Relaxed structures from a DFT study of these cases:
- a Si vacancy with added H near the interface of SiO2 on the polar faces of 4H-SiC
- a Si vacancy near the interface of SiO2 on the polar faces of 4H-SiC

They can include metastable forms and reference structures, such as a clean host or a free molecule. Learned potentials proposed many of the starting structures, and made any amorphous part.

A periodic cell (C91H9O63Si119, charge +3), relaxed in r2SCAN:
282
Lattice="11.0972 0 0 -0.4268 11.089 0 -0.8096 0.6209 25.9901" pbc="T T T"
C 4.061 4.627 0.502
C 4.929 1.629 0.647
C 3.171 7.617 0.62
C 7.964 1.032 0.73
C 0.973 5.292 0.719
C 6.159 6.855 0.694
C 8.279 9.019 0.695
C 10.853 0.103 0.758
C 1.887 2.372 0.758
C 10.016 3.04 0.782
C 7.035 3.879 0.771
C 9.187 6.057 0.807
C 0.185 8.281 0.802
C 5.304 9.809 0.78
C 2.319 10.551 0.755
Si 2.755 5.845 1.149
Si 3.626 2.891 1.22
Si 7.037 10.313 1.249
Si 6.596 2.164 1.33
Si 5.738 5.121 1.27
Si 7.856 7.313 1.33
Si 4.878 8.076 1.311
Si 1.898 8.81 1.327
Si 4.033 11.036 1.348
Si 1.46 0.651 1.367
Si 0.607 3.57 1.369
Si 8.742 4.305 1.37
Si -0.222 6.577 1.42
Si 9.984 9.493 1.361
Si 9.637 1.354 1.483
C 2.751 5.834 3.124
C 6.596 2.139 3.233
C 3.618 2.889 3.167
C 5.731 5.1 3.19
C 7.88 7.31 3.229
C 4.879 8.063 3.214
C 1.907 8.797 3.233
C 7.036 10.303 3.188
C 4.035 11.027 3.243
C 1.47 0.659 3.263
C 9.604 1.377 3.331
C 0.623 3.6 3.263
C 8.74 4.345 3.256
C -0.216 6.562 3.287
C 10.002 9.514 3.26
Si 6.172 0.417 3.845
Si 3.185 1.169 3.847
Si 5.31 3.373 3.817
Si 2.342 4.119 3.81
Si 7.444 5.581 3.821
Si 4.447 6.329 3.793
Si 1.502 7.064 3.837
Si 6.596 8.565 3.806
Si 3.607 9.299 3.844
Si 0.212 1.887 3.91
Si 8.301 2.62 3.871
Si 10.45 4.834 3.874
Si 9.589 7.796 3.863
Si 0.622 10.018 3.87
Si 8.726 10.741 3.887
C 5.313 3.361 5.742
C 2.347 4.124 5.749
C 7.448 5.582 5.735
C 4.457 6.331 5.724
C 6.595 8.555 5.732
C 6.168 0.403 5.758
C 3.186 1.162 5.771
C 0.201 1.89 5.801
C 8.298 2.62 5.768
C 10.447 4.842 5.768
C 1.499 7.068 5.754
C 9.597 7.8 5.769
C 3.607 9.297 5.768
C 0.625 10.02 5.786
C 8.719 10.743 5.791
Si 8.738 4.344 6.35
Si 5.734 5.087 6.293
Si 7.882 7.316 6.295
Si 4.885 8.059 6.306
Si 1.48 0.663 6.398
Si 9.579 1.387 6.378
Si 6.591 2.122 6.361
Si 3.61 2.883 6.379
Si 0.641 3.622 6.375
Si 2.764 5.845 6.38
Si -0.207 6.566 6.357
Si 1.908 8.789 6.389
Si 10.013 9.527 6.391
Si 7.007 10.269 6.392
Si 4.039 11.019 6.389
C 8.739 4.344 8.246
C 5.734 5.081 8.245
C -0.203 6.578 8.249
C 7.887 7.32 8.237
C 1.473 0.671 8.304
C 9.569 1.382 8.267
C 6.58 2.112 8.26
C 3.618 2.883 8.298
C 0.648 3.631 8.271
C 2.773 5.862 8.321
C 4.899 8.045 8.277
C 1.921 8.793 8.308
C 10.009 9.526 8.294
C 6.99 10.259 8.325
C 4.034 11.002 8.315
Si 6.185 6.804 8.55
Si 7.018 3.827 8.817
Si 9.188 6.084 8.809
Si 7.867 0.906 8.917
Si 4.884 1.642 8.937
Si 1.907 2.403 8.927
Si 10.047 3.093 8.852
Si 4.024 4.605 8.912
Si 1.06 5.35 8.916
Si 0.202 8.295 8.901
Si 8.294 9.048 8.896
Si 2.318 10.531 8.923
Si -0.671 11.264 8.91
Si 3.217 7.591 8.953
Si 5.28 9.748 8.955
C 10.055 3.084 10.723
C 7.005 3.824 10.675
C 9.177 6.096 10.665
C 7.84 0.881 10.834
C 1.906 2.427 10.843
C 4.061 4.647 10.825
C 1.087 5.378 10.835
C 0.201 8.292 10.803
C 8.251 9.008 10.797
C 2.301 10.546 10.82
C -0.691 11.269 10.811
C 4.879 1.637 10.88
H 6.466 6.549 10.888
C 3.39 7.685 10.94
C 5.196 9.574 10.935
Si 8.751 4.33 11.121
Si 1.442 0.698 11.432
Si 5.776 4.931 11.436
Si -0.235 6.566 11.424
Si 8.017 7.288 11.431
Si 10.01 9.548 11.422
Si 9.566 1.412 11.479
Si 6.597 2.132 11.48
Si 3.587 2.897 11.532
Si 0.61 3.637 11.481
Si 2.798 5.894 11.507
Si 1.867 8.859 11.467
Si 6.967 10.238 11.479
Si 3.957 11.018 11.529
C 4.555 8.387 11.634
C 8.72 4.347 12.843
C 4.835 8.116 13.134
C 5.806 5.125 13.242
C 1.448 0.699 13.283
C -0.317 6.549 13.317
C 7.845 7.269 13.259
C 1.83 8.826 13.318
C 9.98 9.569 13.285
C 6.988 10.308 13.329
C 6.596 2.201 13.403
C 0.543 3.644 13.424
C 2.749 5.882 13.384
C 3.986 11.012 13.421
C 9.557 1.461 13.454
C 3.562 2.949 13.484
Si 7.625 5.439 13.824
Si 8.337 2.89 13.917
Si 10.175 4.802 13.881
Si 4.507 6.351 13.852
Si 1.382 7.098 13.935
Si 9.565 7.832 13.871
Si 6.606 8.57 13.892
Si 0.574 10.08 13.927
Si 6.14 0.454 13.999
Si 3.125 1.177 14.002
Si 0.199 1.894 14.024
Si 5.322 3.437 13.99
Si 3.487 9.277 14.041
Si 8.694 10.791 13.962
Si 2.211 4.218 14.084
C 8.692 4.428 15.174
H 1.215 7.187 15.376
O 4.84 6.3 15.461
O 9.418 7.927 15.482
O 6.876 8.557 15.522
O 6.031 0.441 15.596
O 2.926 1.046 15.62
O 5.514 3.749 15.582
O 3.378 8.929 15.626
O 0.638 10.245 15.561
O 8.653 10.501 15.575
O 0.411 1.696 15.669
O 1.933 4.531 15.674
Si 8.362 8.994 16.142
Si 1.496 0.581 16.272
H 8.661 4.475 16.259
Si 5.187 5.061 16.5
Si 2.362 5.198 17.114
O 2.397 6.816 17.064
Si 3.084 8.285 17.133
Si 6.215 0.73 17.177
H 10.421 1.868 17.195
O 7.431 1.779 17.309
O 3.87 4.689 17.34
O 6.266 5.412 17.631
O 8.64 8.935 17.694
O 4.86 1.404 17.758
O 4.542 8.176 17.791
O 6.099 10.37 17.84
O 1.611 0.47 17.859
O 9.982 1.525 17.981
O 2.115 9.2 18.034
O 1.495 4.637 18.342
Si 8.571 2.163 18.403
O 8.695 3.788 18.488
O 8.925 6.485 18.69
Si 5.564 9.071 18.668
Si 8.349 7.975 18.969
Si 1.465 10.37 18.967
Si 4.551 2.236 19.127
O 6.738 8.059 19.115
O 2.997 2.658 19.221
Si 5.878 5.073 19.229
O 5.511 3.503 19.27
Si 8.691 5.078 19.48
O 0.053 10.007 19.636
Si 1.883 3.734 19.659
H 4.802 5.925 19.723
O 8.11 1.468 19.787
O 4.805 9.617 19.959
O 7.213 5.235 20.125
O 0.532 3.013 20.182
O 2.479 10.729 20.189
O 4.944 1.229 20.319
O 9.042 8.593 20.268
O 9.794 4.866 20.628
Si 4.036 10.824 20.688
Si 10.081 9.7 20.816
O 2.444 4.667 20.883
Si 8.656 1.176 21.28
Si -0.515 3.608 21.287
O 9.24 10.995 21.29
O 9.524 2.479 21.717
O 1.053 6.715 21.747
O -0.239 9.039 22.073
O 7.352 0.939 22.229
Si 1.648 5.265 22.174
O 4.513 10.693 22.227
O 0.407 4.232 22.487
Si 0.19 7.649 22.75
Si 5.625 11.528 23.079
O 9.967 6.799 23.198
O 2.525 5.528 23.512
O 5.232 1.57 23.859
O 1.133 7.925 24.048
O 8.831 4.46 24.103
O 4.095 3.697 24.22
O 9.776 2.029 24.312
O 5.087 5.977 24.316
O 3.939 8.172 24.265
O 6.688 8.231 24.277
O 2.405 10.115 24.337
O 8.711 10.368 24.329
O 6.156 10.638 24.31
O 0.002 11.22 24.332
O 2.615 1.582 24.369
Si 9.596 5.876 24.46
Si 3.676 5.175 24.593
Si 4.069 2.203 24.745
Si 2.443 8.556 24.75
Si 5.326 7.504 24.805
Si 7.32 9.66 24.822
Si 1.502 11.311 24.893
Si 9.636 11.619 24.873
Si 8.804 3.116 25.034
O 7.457 2.127 25.327
O -0.09 5.649 25.284
O 8.566 6.769 25.355
H 0.996 3.003 25.652
H 6.255 4.487 25.665
H -0.643 8.856 25.695
H 4.46 10.442 25.676

A periodic cell (C91H9O63Si119, charge +2, net moment 1 μB), relaxed in r2SCAN:
282
Lattice="11.0972 0 0 -0.4268 11.089 0 -0.8096 0.6209 25.9901" pbc="T T T"
C 4.066 4.628 0.506
C 3.176 7.618 0.624
C 7.968 1.033 0.734
C 4.934 1.629 0.652
C 0.979 5.293 0.723
C 6.164 6.856 0.698
C 8.283 9.021 0.698
C 10.858 0.105 0.76
C 1.893 2.374 0.761
C 10.021 3.042 0.784
C 7.039 3.881 0.775
C 9.191 6.059 0.811
C 0.191 8.283 0.804
C 5.309 9.81 0.783
C 2.324 10.552 0.758
Si 3.631 2.892 1.229
Si 2.76 5.846 1.16
Si 6.601 2.166 1.338
Si 5.743 5.122 1.281
Si 7.86 7.314 1.338
Si 4.883 8.077 1.321
Si 1.904 8.811 1.336
Si 7.041 10.314 1.259
Si 1.466 0.653 1.373
Si 0.612 3.571 1.375
Si 8.746 4.308 1.377
Si -0.217 6.578 1.426
Si 9.99 9.494 1.367
Si 4.038 11.036 1.356
Si 9.641 1.356 1.488
C 2.759 5.836 3.128
C 6.601 2.141 3.236
C 3.625 2.89 3.17
C 5.736 5.103 3.194
C 7.885 7.312 3.232
C 4.886 8.064 3.218
C 1.915 8.798 3.236
C 7.041 10.304 3.191
C 4.041 11.027 3.246
C 1.476 0.66 3.264
C 9.61 1.379 3.331
C 0.628 3.601 3.264
C 8.745 4.347 3.259
C -0.21 6.564 3.288
C 10.009 9.516 3.26
Si 5.316 3.377 3.829
Si 2.348 4.12 3.817
Si 7.448 5.584 3.833
Si 4.455 6.332 3.809
Si 1.508 7.065 3.844
Si 6.6 8.565 3.82
Si 6.177 0.419 3.853
Si 3.192 1.169 3.854
Si 0.218 1.888 3.914
Si 8.306 2.623 3.877
Si 10.454 4.836 3.88
Si 9.595 7.798 3.87
Si 3.615 9.298 3.859
Si 0.629 10.018 3.876
Si 8.732 10.742 3.892
C 5.32 3.37 5.747
C 2.353 4.124 5.747
C 7.454 5.586 5.74
C 4.465 6.334 5.733
C 6.601 8.556 5.736
C 6.174 0.406 5.759
C 3.194 1.162 5.772
C 0.207 1.891 5.8
C 8.303 2.622 5.769
C 10.452 4.843 5.77
C 1.507 7.068 5.754
C 9.603 7.802 5.764
C 3.62 9.293 5.776
C 0.635 10.021 5.785
C 8.726 10.745 5.788
Si 5.741 5.099 6.326
Si 7.887 7.321 6.316
Si 1.488 0.663 6.402
Si 9.584 1.387 6.38
Si 6.593 2.125 6.366
Si 3.618 2.885 6.382
Si 0.647 3.623 6.377
Si 8.74 4.348 6.354
Si 2.773 5.845 6.387
Si -0.201 6.571 6.358
Si 4.898 8.056 6.351
Si 1.92 8.788 6.399
Si 10.022 9.527 6.39
Si 7.014 10.269 6.396
Si 4.047 11.016 6.399
C 8.74 4.347 8.247
C -0.195 6.58 8.246
C 7.902 7.328 8.217
C 1.481 0.67 8.302
C 9.574 1.385 8.264
C 6.582 2.114 8.26
C 3.621 2.882 8.295
C 0.651 3.631 8.268
C 5.742 5.096 8.254
C 2.778 5.858 8.316
C 4.916 8.04 8.297
C 1.931 8.789 8.309
C 10.021 9.531 8.286
C 6.999 10.264 8.316
C 4.043 11.001 8.316
Si 6.218 6.814 8.724
Si 10.048 3.096 8.85
Si 7.01 3.834 8.813
Si 9.192 6.096 8.798
Si 7.87 0.906 8.914
Si 4.883 1.64 8.941
Si 1.91 2.402 8.925
Si 4.033 4.605 8.906
Si 1.067 5.351 8.914
Si 0.211 8.299 8.902
Si 8.307 9.052 8.882
Si 2.327 10.526 8.931
Si -0.664 11.266 8.908
Si 3.23 7.583 8.976
Si 5.293 9.745 8.977
H 6.494 6.779 10.458
C 10.048 3.089 10.719
C 6.997 3.832 10.672
C 9.168 6.1 10.655
C 7.841 0.887 10.83
C 1.895 2.422 10.84
C 4.034 4.632 10.822
C 1.078 5.375 10.83
C 0.192 8.299 10.799
C 8.265 9.033 10.783
C 2.299 10.543 10.822
C -0.69 11.275 10.806
C 4.867 1.643 10.879
C 3.338 7.675 10.936
C 5.2 9.623 10.932
Si 8.745 4.339 11.113
Si 1.446 0.687 11.429
Si -0.239 6.574 11.411
Si 8.022 7.322 11.392
Si 10.012 9.552 11.41
Si 9.563 1.414 11.471
Si 6.586 2.117 11.477
Si 3.573 2.88 11.527
Si 0.603 3.639 11.475
Si 5.712 4.817 11.471
Si 2.79 5.908 11.494
Si 1.886 8.833 11.456
Si 6.952 10.234 11.461
Si 3.979 10.992 11.516
C 4.578 8.359 11.642
C 8.717 4.341 12.833
C 5.796 5.12 13.244
C 7.827 7.267 13.221
C 4.821 8.12 13.204
C 1.441 0.696 13.282
C -0.322 6.547 13.304
C 1.827 8.823 13.32
C 9.976 9.57 13.275
C 6.982 10.297 13.321
C 9.551 1.459 13.45
C 6.59 2.193 13.402
C 0.538 3.642 13.422
C 2.748 5.879 13.38
C 3.979 11.009 13.42
C 3.553 2.941 13.482
Si 7.621 5.439 13.8
Si 9.557 7.831 13.841
Si 8.331 2.887 13.907
Si 10.171 4.804 13.87
Si 4.506 6.364 13.86
Si 1.38 7.1 13.925
Si 6.58 8.554 13.885
Si 0.575 10.071 13.919
Si 8.684 10.783 13.949
Si 6.13 0.437 13.989
Si 3.122 1.163 13.994
Si 0.194 1.89 14.018
Si 5.31 3.418 13.992
Si 3.501 9.255 14.04
Si 2.209 4.218 14.074
C 8.683 4.435 15.161
H 1.203 7.164 15.367
O 4.829 6.276 15.475
O 9.405 7.911 15.455
O 6.873 8.542 15.519
O 6.038 0.439 15.593
O 2.919 1.048 15.617
O 5.508 3.73 15.584
O 3.336 8.95 15.646
O 0.624 10.242 15.559
O 8.65 10.493 15.566
O 0.4 1.691 15.669
O 1.94 4.518 15.674
Si 8.359 8.983 16.121
H 8.65 4.488 16.246
Si 1.491 0.574 16.261
Si 5.18 5.041 16.502
Si 2.362 5.188 17.11
O 2.394 6.803 17.072
Si 3.066 8.283 17.13
Si 6.21 0.73 17.168
H 10.394 1.822 17.154
O 7.425 1.779 17.316
O 3.868 4.672 17.355
O 6.263 5.39 17.634
O 8.644 8.922 17.675
O 4.858 1.413 17.751
O 4.526 8.175 17.795
O 6.085 10.374 17.847
O 1.614 0.46 17.852
O 9.981 1.524 17.973
O 2.094 9.173 18.059
O 1.492 4.626 18.341
Si 8.572 2.159 18.401
O 8.694 3.784 18.497
O 8.924 6.482 18.695
Si 5.554 9.067 18.662
Si 8.346 7.976 18.954
Si 1.46 10.366 18.965
Si 4.547 2.231 19.127
O 6.735 8.056 19.101
O 2.992 2.645 19.233
Si 5.872 5.067 19.231
O 5.501 3.499 19.296
Si 8.687 5.076 19.483
O 0.046 10.023 19.645
Si 1.88 3.728 19.658
H 4.802 5.926 19.723
O 8.118 1.465 19.788
O 4.808 9.603 19.969
O 7.208 5.233 20.127
O 0.527 3.012 20.186
O 2.479 10.723 20.188
O 4.948 1.216 20.31
O 9.034 8.601 20.255
O 9.789 4.866 20.634
Si 4.035 10.814 20.686
Si 10.074 9.7 20.816
O 2.441 4.662 20.884
Si 8.655 1.175 21.284
Si -0.519 3.608 21.291
O 9.234 10.992 21.304
O 9.523 2.478 21.722
O 1.056 6.712 21.75
O -0.246 9.031 22.069
O 7.347 0.943 22.228
Si 1.651 5.261 22.177
O 4.51 10.694 22.228
O 0.406 4.231 22.49
Si 0.193 7.646 22.752
Si 5.623 11.528 23.08
O 9.971 6.795 23.201
O 2.529 5.522 23.513
O 5.231 1.57 23.861
O 1.138 7.928 24.045
O 8.838 4.459 24.104
O 4.099 3.697 24.224
O 9.779 2.029 24.314
O 5.087 5.979 24.316
O 3.942 8.173 24.267
O 6.689 8.233 24.28
O 2.406 10.116 24.339
O 8.713 10.372 24.331
O 6.158 10.638 24.307
O 0.006 11.221 24.334
O 2.619 1.583 24.372
Si 9.601 5.875 24.467
Si 3.679 5.175 24.601
Si 4.071 2.203 24.754
Si 5.328 7.505 24.813
Si 2.447 8.557 24.757
Si 7.322 9.662 24.828
Si 1.505 11.312 24.9
Si 9.64 11.62 24.879
Si 8.809 3.116 25.04
O 7.46 2.129 25.329
O -0.083 5.654 25.286
O 8.567 6.767 25.357
H 1.003 3.005 25.655
H 6.259 4.489 25.669
H -0.635 8.857 25.698
H 4.465 10.443 25.68

A periodic cell (C91H9O63Si119, charge +1), relaxed in r2SCAN:
282
Lattice="11.0972 0 0 -0.4268 11.089 0 -0.8096 0.6209 25.9901" pbc="T T T"
C 4.062 4.627 0.507
C 3.173 7.616 0.626
C 7.964 1.031 0.735
C 4.931 1.627 0.653
C 0.975 5.292 0.726
C 6.16 6.854 0.7
C 8.279 9.019 0.699
C 10.854 0.102 0.761
C 1.889 2.372 0.76
C 10.018 3.041 0.784
C 7.035 3.88 0.775
C 9.188 6.058 0.812
C 0.188 8.281 0.805
C 5.306 9.807 0.784
C 2.321 10.55 0.759
Si 3.627 2.89 1.234
Si 2.757 5.845 1.167
Si 6.598 2.164 1.342
Si 5.74 5.121 1.287
Si 7.857 7.312 1.344
Si 4.88 8.076 1.329
Si 1.901 8.809 1.342
Si 7.037 10.311 1.266
Si 1.462 0.651 1.377
Si 0.609 3.569 1.378
Si 8.742 4.307 1.381
Si -0.221 6.577 1.431
Si 9.986 9.491 1.372
Si 4.035 11.033 1.361
Si 9.637 1.354 1.49
C 2.756 5.835 3.129
C 6.598 2.139 3.235
C 3.622 2.888 3.168
C 5.732 5.101 3.194
C 7.88 7.309 3.233
C 4.883 8.061 3.22
C 1.912 8.796 3.238
C 7.037 10.3 3.193
C 4.038 11.023 3.247
C 1.473 0.658 3.263
C 9.607 1.376 3.329
C 0.625 3.599 3.262
C 8.741 4.345 3.258
C -0.215 6.563 3.288
C 10.005 9.512 3.261
Si 5.314 3.376 3.835
Si 2.345 4.118 3.82
Si 7.444 5.582 3.842
Si 4.453 6.331 3.82
Si 1.503 7.064 3.849
Si 6.596 8.56 3.832
Si 6.174 0.416 3.858
Si 3.189 1.167 3.857
Si 0.214 1.886 3.916
Si 8.303 2.62 3.88
Si 10.451 4.834 3.883
Si 9.587 7.794 3.881
Si 3.614 9.294 3.87
Si 0.625 10.016 3.88
Si 8.728 10.74 3.896
C 5.318 3.369 5.745
C 2.349 4.122 5.741
C 7.45 5.582 5.741
C 4.463 6.332 5.737
C 6.596 8.551 5.744
C 6.172 0.403 5.757
C 3.19 1.16 5.768
C 0.204 1.889 5.796
C 8.301 2.619 5.764
C 10.45 4.841 5.765
C 1.502 7.067 5.751
C 9.591 7.797 5.772
C 3.62 9.287 5.782
C 0.629 10.018 5.783
C 8.723 10.743 5.785
Si 5.74 5.099 6.344
Si 7.872 7.312 6.346
Si 1.484 0.661 6.404
Si 9.581 1.385 6.382
Si 6.591 2.124 6.368
Si 3.616 2.884 6.383
Si 0.645 3.622 6.378
Si 8.738 4.346 6.357
Si 2.769 5.843 6.39
Si -0.207 6.569 6.363
Si 4.901 8.046 6.381
Si 1.916 8.787 6.403
Si 10.015 9.524 6.395
Si 7.011 10.266 6.402
Si 4.044 11.013 6.403
C 8.743 4.343 8.237
C 5.742 5.086 8.249
C -0.198 6.577 8.243
C 7.885 7.315 8.243
C 1.477 0.67 8.297
C 9.574 1.382 8.259
C 6.584 2.111 8.253
C 3.617 2.883 8.286
C 0.65 3.629 8.262
C 2.774 5.856 8.303
C 4.92 8.03 8.319
C 1.923 8.789 8.304
C 10.012 9.529 8.284
C 6.999 10.262 8.308
C 4.041 11.003 8.31
Si 10.048 3.095 8.847
Si 7.015 3.829 8.818
Si 9.189 6.09 8.808
Si 7.869 0.902 8.915
Si 4.885 1.649 8.935
Si 1.911 2.402 8.925
Si 4.034 4.607 8.909
Si 1.066 5.349 8.913
Si 6.209 6.785 8.859
Si 0.201 8.297 8.9
Si 8.296 9.042 8.894
Si 2.325 10.526 8.927
Si -0.667 11.262 8.908
Si 3.224 7.578 8.975
Si 5.296 9.746 8.977
C 10.059 3.084 10.713
C 7.011 3.832 10.666
C 9.173 6.092 10.655
C 7.846 0.892 10.825
C 1.909 2.429 10.834
C 4.063 4.656 10.813
C 1.078 5.373 10.824
C 0.163 8.297 10.791
C 8.248 9.012 10.786
C 2.302 10.546 10.814
C -0.691 11.269 10.803
C 4.874 1.683 10.862
C 3.276 7.655 10.902
C 5.225 9.696 10.902
Si 8.751 4.333 11.104
Si 7.907 7.258 11.349
Si 1.452 0.692 11.421
Si 5.809 5.056 11.353
Si -0.254 6.566 11.405
Si 1.842 8.82 11.434
Si 9.986 9.539 11.402
Si 9.566 1.413 11.462
Si 6.597 2.155 11.457
Si 3.6 2.928 11.505
Si 0.611 3.639 11.466
Si 2.8 5.902 11.476
Si 6.961 10.238 11.453
Si 3.998 11.055 11.486
C 4.403 8.54 11.726
H 3.66 9.237 12.11
C 8.727 4.344 12.826
C 5.81 5.13 13.21
C 7.843 7.27 13.222
C 1.448 0.699 13.276
C -0.314 6.546 13.299
C 4.845 8.113 13.283
C 1.832 8.82 13.321
C 9.98 9.57 13.268
C 6.988 10.297 13.319
C 9.558 1.461 13.442
C 6.601 2.2 13.383
C 0.547 3.644 13.415
C 2.76 5.883 13.366
C 3.991 11.025 13.415
C 3.565 2.954 13.461
Si 7.622 5.447 13.789
Si 9.557 7.826 13.824
Si 8.336 2.892 13.893
Si 5.329 3.446 13.941
Si 10.177 4.806 13.861
Si 4.528 6.352 13.852
Si 1.389 7.094 13.914
Si 6.601 8.548 13.891
Si 0.579 10.07 13.906
Si 8.691 10.785 13.938
Si 6.141 0.45 13.974
Si 3.134 1.179 13.976
Si 0.2 1.893 14.007
Si 2.226 4.221 14.053
Si 3.51 9.257 14.092
C 8.69 4.432 15.152
H 1.221 7.148 15.36
O 9.434 7.92 15.448
O 4.817 6.26 15.48
O 6.899 8.548 15.53
O 6.056 0.441 15.585
O 2.925 1.062 15.603
O 5.515 3.723 15.553
O 0.631 10.244 15.55
O 8.668 10.502 15.561
O 0.401 1.69 15.666
O 1.959 4.512 15.662
O 3.307 8.986 15.696
Si 8.388 8.989 16.11
Si 1.501 0.577 16.243
H 8.658 4.483 16.237
Si 5.186 5.018 16.481
H 10.383 1.786 17.122
Si 2.379 5.171 17.097
O 2.404 6.788 17.088
Si 6.211 0.738 17.155
Si 3.054 8.274 17.155
O 7.427 1.784 17.323
O 3.881 4.647 17.355
O 6.269 5.368 17.62
O 4.861 1.429 17.739
O 8.67 8.934 17.67
O 1.634 0.448 17.838
O 4.519 8.175 17.814
O 6.073 10.386 17.854
O 9.989 1.528 17.966
O 2.074 9.139 18.102
O 1.504 4.611 18.331
Si 8.581 2.16 18.395
O 8.704 3.784 18.503
O 8.935 6.488 18.694
Si 5.558 9.071 18.66
Si 8.36 7.986 18.941
Si 1.462 10.369 18.966
Si 4.554 2.231 19.122
O 6.748 8.065 19.086
Si 5.875 5.067 19.214
O 2.997 2.636 19.252
O 5.502 3.501 19.314
Si 8.689 5.082 19.478
Si 1.884 3.725 19.653
H 4.808 5.933 19.702
O 0.046 10.06 19.662
O 8.134 1.467 19.788
O 4.824 9.594 19.983
O 7.208 5.242 20.116
O 0.528 3.016 20.186
O 9.042 8.608 20.249
O 2.49 10.727 20.185
O 4.968 1.207 20.294
O 9.787 4.872 20.637
Si 4.046 10.812 20.681
Si 10.073 9.708 20.82
O 2.439 4.666 20.88
Si 8.656 1.181 21.288
Si -0.518 3.614 21.288
O 9.226 10.991 21.322
O 9.527 2.483 21.725
O 1.054 6.714 21.75
O -0.248 9.031 22.072
O 7.344 0.958 22.229
Si 1.652 5.263 22.174
O 4.509 10.704 22.228
O 0.408 4.234 22.489
Si 0.19 7.646 22.754
Si 5.622 11.535 23.081
O 9.968 6.794 23.202
O 2.53 5.525 23.511
O 5.23 1.574 23.865
O 1.136 7.926 24.047
O 8.838 4.456 24.103
O 4.09 3.696 24.224
O 9.777 2.026 24.316
O 5.083 5.979 24.317
O 3.938 8.171 24.269
O 6.682 8.235 24.281
O 2.401 10.113 24.34
O 8.71 10.369 24.333
O 6.159 10.64 24.303
O 0.003 11.22 24.335
O 2.618 1.578 24.371
Si 9.598 5.873 24.469
Si 3.675 5.175 24.605
Si 4.067 2.203 24.759
Si 5.324 7.504 24.818
Si 2.443 8.555 24.763
Si 7.318 9.662 24.832
Si 1.502 11.31 24.904
Si 9.637 11.617 24.883
Si 8.807 3.114 25.042
O 7.458 2.127 25.328
O -0.086 5.657 25.286
O 8.56 6.763 25.355
H 1 3.003 25.655
H 6.255 4.487 25.67
H -0.638 8.856 25.699
H 4.463 10.44 25.681
